Relaxed surfaces of NaSmPbO4 (P4122)

Miller indices refer to the conventional cell with roughly a = 6.8 Å, c = 9.5 Å. A slab's termination, or an adsorbate's site, needn't be the most stable one. Unless it was free, the lattice is the bulk crystal's, which may come from another functional.

A (001) slab (16 Na, 64 O, 16 Pb and 16 Sm atoms), relaxed in r2SCAN with the first 58 atoms held:
112
Lattice="6.8512 0 0 0 13.7024 0 0 0 34.8107" pbc="T T F"
Na 1.678 5.173 12.568
Na 1.678 12.024 12.568
O 3.512 1.83 13.551
O 3.512 8.681 13.551
O 6.519 1.791 13.692
O 6.519 8.642 13.692
Sm 5.035 0 13.777
Pb 5.046 3.426 13.777
Sm 5.035 6.851 13.777
Pb 5.046 10.277 13.777
O 6.519 5.06 13.862
O 6.519 11.912 13.862
O 3.512 5.021 14.003
O 3.512 11.872 14.003
Na 1.678 1.678 14.987
Na 1.678 8.529 14.987
O 5.021 3.512 15.97
O 5.021 10.363 15.97
O 5.06 6.519 16.111
O 5.06 13.37 16.111
Sm 0 5.035 16.196
Pb 3.426 5.046 16.196
Sm 0 11.886 16.196
Pb 3.426 11.897 16.196
O 1.791 6.519 16.281
O 1.791 13.37 16.281
O 1.83 3.512 16.422
O 1.83 10.363 16.422
Na 5.173 1.678 17.405
Na 5.173 8.529 17.405
O 3.339 5.021 18.389
O 3.339 11.872 18.389
O 0.332 5.06 18.53
O 0.332 11.912 18.53
Sm 1.816 0 18.615
Pb 1.805 3.426 18.615
Sm 1.816 6.851 18.615
Pb 1.805 10.277 18.615
O 0.332 1.791 18.7
O 0.332 8.642 18.7
O 3.339 1.83 18.841
O 3.339 8.681 18.841
Na 5.173 5.173 19.824
Na 5.173 12.024 19.824
O 1.83 3.339 20.807
O 1.83 10.19 20.807
O 1.791 0.332 20.949
O 1.791 7.183 20.949
Sm 0 1.816 21.034
Pb 3.426 1.805 21.034
Sm 0 8.667 21.034
Pb 3.426 8.656 21.034
O 5.06 0.332 21.119
O 5.06 7.183 21.119
O 5.021 3.339 21.26
O 5.021 10.19 21.26
Na 1.678 5.173 22.243
Na 1.678 12.024 22.243
Na 5.218 10.059 8.482
O 3.18 5.069 8.677
O 3.302 11.838 8.747
O 0.484 1.873 9.008
Sm 1.777 6.819 8.957
O 0.357 8.81 9.006
O 0.289 11.914 8.968
Sm 1.82 13.677 9.006
Pb 1.804 3.558 9.093
O 0.359 5.132 9.098
O 3.318 8.786 9.142
Pb 1.795 10.424 9.132
O 3.284 1.866 9.23
Na 5.102 5.081 9.959
Na 5.13 12.206 10.25
O 1.735 0.271 11.21
O 1.809 7.165 11.183
Sm 6.808 1.852 11.308
O 1.804 3.312 11.279
Pb 3.45 8.646 11.349
O 1.84 10.146 11.284
Pb 3.398 1.823 11.374
O 5.053 7.187 11.439
Sm 0.016 8.637 11.388
O 5.029 0.355 11.477
O 5.052 10.188 11.536
O 5.009 3.354 11.593
O 3.478 1.825 23.238
O 3.536 8.667 23.245
O 6.479 1.796 23.336
Pb 5.021 3.425 23.437
O 6.537 8.673 23.376
Sm 4.998 13.699 23.413
O 3.55 5.032 23.533
Sm 5.061 6.879 23.514
Pb 5.065 10.277 23.467
O 3.54 11.874 23.528
O 6.555 5.018 23.615
O 6.565 11.994 23.606
Na 1.52 1.735 24.517
Na 1.714 8.581 24.872
O 4.908 3.428 25.626
O 5.004 10.539 25.622
Pb 3.274 5.024 25.699
Pb 3.299 11.929 25.697
Sm 0.019 4.916 25.833
O 4.977 6.288 25.807
O 1.678 6.402 25.75
Sm 0.044 12.047 25.816
O 4.901 13.411 25.798
O 1.837 13.511 25.822
O 1.885 3.483 26.099
O 1.757 10.593 26.074
Na 3.578 1.612 26.351

A (110) slab (12 Na, 48 O, 12 Pb and 12 Sm atoms), relaxed in r2SCAN:
84
Lattice="9.6754 0 0 0 9.6891 0 0 0 29.895" pbc="T T F"
Na 8.466 0 8.176
O 2.472 0.857 8.814
O 4.784 8.832 8.814
Sm 4.62 1.312 8.907
O 9.404 3.8 8.858
O 7.528 5.889 8.858
Sm 2.637 8.377 8.907
O 7.16 1.559 9.051
O 5.196 3.691 9.06
Pb 7.315 3.745 9.122
Pb 9.617 5.944 9.122
O 2.06 5.998 9.06
O 0.096 8.13 9.051
Na 1.213 2.372 9.999
Na 6.043 7.317 9.999
O 4.889 1.543 11.146
O 2.367 8.146 11.146
O 7.06 3.639 11.284
Pb 4.856 3.737 11.264
O 2.652 3.763 11.284
O 4.604 5.926 11.284
O 0.197 6.05 11.284
Pb 2.401 5.952 11.264
Sm 7.204 1.243 11.383
Sm 0.053 8.446 11.383
O 9.552 1.053 11.588
O 7.379 8.636 11.588
Na 3.628 0 12.451
Na 8.466 4.845 12.672
O 4.751 3.829 13.456
O 2.506 5.86 13.456
O 7.472 1.059 13.748
Sm 2.423 3.541 13.656
Sm 4.833 6.148 13.656
O 9.46 8.63 13.748
Pb 9.668 1.152 13.795
Pb 7.264 8.537 13.795
O 2.189 1.177 13.877
O 0.088 3.336 13.93
O 7.169 6.354 13.93
O 5.068 8.512 13.877
Na 6.047 2.479 14.947
Na 1.209 7.21 14.947
O 0.23 1.177 16.018
O 2.331 3.336 15.965
O 4.925 6.354 15.965
O 7.027 8.512 16.018
O 4.622 1.059 16.147
Pb 2.427 1.152 16.1
Pb 4.83 8.537 16.1
O 2.634 8.63 16.147
Sm 9.671 3.541 16.239
Sm 7.261 6.148 16.239
O 7.343 3.829 16.439
O 9.589 5.86 16.439
Na 3.628 4.845 17.223
Na 8.466 0 17.444
O 2.542 1.053 18.307
O 4.715 8.636 18.307
Sm 4.89 1.243 18.512
Sm 2.366 8.446 18.512
O 5.034 3.639 18.611
Pb 7.238 3.737 18.631
O 9.442 3.763 18.611
O 7.49 5.926 18.611
Pb 0.018 5.952 18.631
O 2.222 6.05 18.611
O 7.205 1.543 18.749
O 0.051 8.146 18.749
Na 1.206 2.372 19.896
Na 6.051 7.317 19.896
O 4.934 1.559 20.844
Pb 4.779 3.745 20.773
O 6.898 3.691 20.835
Pb 2.477 5.944 20.773
O 0.359 5.998 20.835
O 2.323 8.13 20.844
Sm 7.475 1.312 20.988
O 2.69 3.8 21.037
O 4.567 5.889 21.037
Sm 9.457 8.377 20.988
O 9.622 0.857 21.081
O 7.31 8.832 21.081
Na 3.628 0 21.719

A (001) slab (8 Na, 32 O, 8 Pb and 8 Sm atoms), relaxed in r2SCAN with the first 28 atoms held:
56
Lattice="6.8512 0 0 0 6.8512 0 0 0 33.8275" pbc="T T F"
O 3.512 1.83 12.568
O 6.519 1.791 12.709
Sm 5.035 0 12.794
Pb 5.046 3.426 12.794
O 6.519 5.06 12.879
O 3.512 5.021 13.02
Na 1.678 1.678 14.003
O 5.021 3.512 14.987
O 5.06 6.519 15.128
Sm 0 5.035 15.213
Pb 3.426 5.046 15.213
O 1.791 6.519 15.298
O 1.83 3.512 15.439
Na 5.173 1.678 16.422
O 3.339 5.021 17.405
O 0.332 5.06 17.546
Sm 1.816 0 17.632
Pb 1.805 3.426 17.632
O 0.332 1.791 17.717
O 3.339 1.83 17.858
Na 5.173 5.173 18.841
O 1.83 3.339 19.824
O 1.791 0.332 19.965
O 5.06 0.332 20.135
Sm 0 1.816 20.05
Pb 3.426 1.805 20.05
O 5.021 3.339 20.277
Na 1.678 5.173 21.26
O 3.206 5.088 7.743
Sm 1.833 0.044 7.964
O 0.467 1.959 8.022
O 0.39 5.179 8.13
O 3.286 1.952 8.237
Pb 1.809 3.609 8.154
Na 5.125 5.135 9.029
O 1.753 0.327 10.212
Sm 6.789 1.826 10.299
O 1.791 3.313 10.325
Pb 3.392 1.817 10.392
O 5.012 0.332 10.483
O 5.008 3.359 10.623
Na 1.643 5.208 11.55
O 3.515 1.796 22.327
O 6.489 1.776 22.382
Sm 5.026 6.815 22.409
Pb 5.044 3.4 22.481
O 3.542 5.006 22.603
O 6.573 5.065 22.652
Na 1.5 1.75 23.607
O 4.988 3.545 24.709
Sm 0.064 5.089 24.84
Pb 3.32 5.069 24.773
O 4.984 6.507 24.83
O 1.8 6.591 24.886
O 1.831 3.586 25.109
Na 3.724 1.633 25.309

A (111) slab (12 Na, 48 O, 12 Pb and 12 Sm atoms), relaxed in r2SCAN with the first 31 atoms held:
84
Lattice="9.6891 0 0 4.8445 10.8205 0 0 0 28.3151" pbc="T T F"
Pb 1.146 1.644 11.805
Pb 8.543 6.996 11.921
O 6.346 7.02 12.062
Na 4.845 0.013 12.36
O 10.878 3.64 12.716
O 13.502 9.394 12.725
Sm 6.129 9.22 12.881
Sm 3.56 3.745 13.011
O 8.5 8.921 12.974
O 5.876 3.724 13.243
Na 12.161 7.564 13.488
O 1.031 0.584 13.732
Sm 8.405 0.563 13.964
O 8.5 6.207 14.001
Sm 6.129 5.908 14.094
O 6.034 0.668 14.259
O 3.813 5.734 14.25
Na 9.689 4.294 14.615
O 6.346 8.107 14.913
Pb 8.543 8.132 15.054
O 8.188 2.536 15.235
Pb 5.99 2.664 15.17
O 3.778 2.885 15.233
O 10.756 8.315 15.194
Na 2.373 1.069 15.653
O 5.912 4.644 16.113
O 8.622 10.073 16.074
Pb 10.835 10.295 16.137
O 13.032 10.422 16.072
Pb 3.699 4.827 16.253
O 11.19 4.851 16.394
O 10.343 9.168 7.812
Sm 6.052 0.286 8.397
O 3.998 1.153 8.597
Na 0.733 1.095 8.697
O 8.313 0.492 8.861
O 10.246 5.605 8.924
O 5.617 4.777 8.967
Sm 7.953 5.447 9.121
Sm 10.9 7.875 9.425
O 6.339 3.566 9.475
Na 8.047 9.901 9.48
Sm 3.918 2.995 9.678
O 13.098 8.228 9.84
O 1.424 2.827 9.95
O 8.331 7.56 9.853
Na 4.694 6.547 10.467
O 10.95 10.144 10.459
Pb 13.213 10.17 10.628
Pb 10.808 4.798 10.835
O 6.031 10.527 10.825
O 3.275 4.865 11.037
O 8.549 4.897 11.15
Na 7.283 3.102 11.553
O 3.505 1.902 11.703
O 10.66 6.818 11.713
O 8.637 1.348 11.805
Na 4.888 8.697 16.578
O 6.05 1.468 17.071
Sm 10.976 7.042 17.107
O 8.68 7.242 17.114
Sm 8.4 1.615 17.308
O 3.684 6.814 17.283
O 1.021 1.705 17.443
Na 7.325 5.343 17.831
O 10.802 9.205 18.084
O 3.598 4.049 18.343
Sm 10.881 3.818 18.472
Sm 8.557 9.176 18.46
Na 4.588 2.098 18.613
O 8.609 3.533 18.636
O 6.018 9.3 18.62
O 3.306 0.43 19.246
Pb 1.263 0.584 19.247
Pb 3.727 6.004 19.283
O 11.333 6.007 19.252
O 8.777 0.619 19.53
O 5.805 5.903 19.511
Na 12.509 9.477 19.566
Pb 6.05 7.867 20.271
O 1.087 2.427 20.384
O 8.003 8.119 20.47
O 4.025 7.808 20.586
Pb 8.596 2.568 20.663

A (101) slab (16 Na, 64 O, 16 Pb and 16 Sm atoms), relaxed in r2SCAN:
112
Lattice="11.8555 0 0 0 13.7024 0 0 0 26.6427" pbc="T T F"
Pb 9.881 11.852 7.653
Sm 3.995 8.7 7.851
Na 2.15 5.14 8.68
Na 7.977 1.621 8.909
O 3.112 7.189 9.016
Na 7.877 8.559 8.997
Na 1.899 11.98 9.033
O 8.961 13.357 8.999
O 11.853 5.247 9.057
O 5.645 8.581 9.134
O 9.208 10.358 9.139
O 11.566 12.016 9.065
O 3.123 10.122 9.194
O 0.226 8.865 9.276
O 0.214 2.011 9.433
O 8.786 6.647 9.424
O 5.841 11.759 9.393
O 2.877 0.128 9.468
O 5.99 1.799 9.641
O 3.058 3.414 9.639
O 5.947 4.98 9.551
Sm 10.819 6.995 10.089
Sm 10.846 0.22 10.301
Sm 4.909 0.003 10.358
Pb 11.386 3.79 10.427
Sm 4.983 6.723 10.547
Pb 1.961 8.651 10.515
Pb 10.988 10.416 10.499
Sm 7.948 11.887 10.49
Pb 2.088 1.728 10.552
O 9.523 2.415 10.577
Pb 4.941 3.347 10.614
Pb 4.93 10.304 10.631
Sm 7.999 5.05 10.676
O 10.183 5.188 11.541
O 10.017 12.043 11.55
O 3.873 8.662 11.559
O 1.021 7.174 11.702
O 10.211 8.741 11.665
O 0.975 10.247 11.683
O 0.81 0.348 11.801
O 3.904 1.702 11.769
O 6.739 10.29 11.794
O 9.847 1.731 11.859
O 0.906 3.297 11.93
O 6.831 6.524 11.933
O 4.198 11.876 11.931
O 6.798 13.317 11.89
O 4.188 5.101 11.994
O 6.63 3.562 12.062
Na 7.967 8.493 12.609
Na 7.638 1.631 12.679
Na 1.992 5.201 12.709
Na 1.922 12.126 12.662
Sm 11.834 8.578 13.25
Pb 5.96 11.928 13.275
Sm -0.001 1.726 13.393
Pb 5.873 5.077 13.368
Na 9.841 12.053 13.934
Na 3.866 1.642 14.034
Na 9.911 5.275 13.98
Na 4.195 8.482 13.964
O 5.203 10.414 14.581
O 7.646 11.952 14.649
O 7.636 5.024 14.711
O 10.927 10.149 14.713
O 5.002 13.375 14.71
O 5.094 3.439 14.848
O 5.035 6.466 14.753
O 11.023 7.199 14.842
O 1.986 8.583 14.783
O 10.813 0.323 14.941
O 7.929 8.553 14.874
O 1.622 1.889 14.978
O 10.858 3.396 14.96
O 7.96 1.811 15.084
O 1.816 5.192 15.093
O 1.65 12.039 15.101
Pb 6.903 3.453 16.011
Pb 6.892 10.199 16.028
Sm 3.834 11.901 15.967
Pb 9.872 1.8 16.127
Pb 0.845 3.564 16.144
Pb 9.745 8.579 16.091
O 2.31 9.266 16.066
Sm 6.85 13.574 16.096
Sm 3.885 5.036 16.153
Pb 0.447 10.641 16.216
Sm 6.924 6.855 16.284
Sm 0.987 7.071 16.342
Sm 1.014 0.143 16.554
O 5.843 8.651 17.002
O 8.775 10.265 17.003
O 5.886 11.831 17.092
O 5.992 4.908 17.25
O 8.956 6.98 17.175
O 11.619 8.863 17.209
O 3.047 13.499 17.219
O 11.607 2.014 17.366
O 8.71 3.271 17.448
O 6.188 1.73 17.509
O 2.625 3.507 17.504
O 8.721 0.338 17.627
Na 3.957 1.708 17.645
Na 9.934 5.128 17.609
O 0.268 5.165 17.578
O 2.872 6.506 17.644
O 11.836 12.098 17.586
Na 3.856 8.472 17.734
Na 9.683 11.991 17.963
Sm 7.838 1.849 18.792
Pb 1.952 5.001 18.99
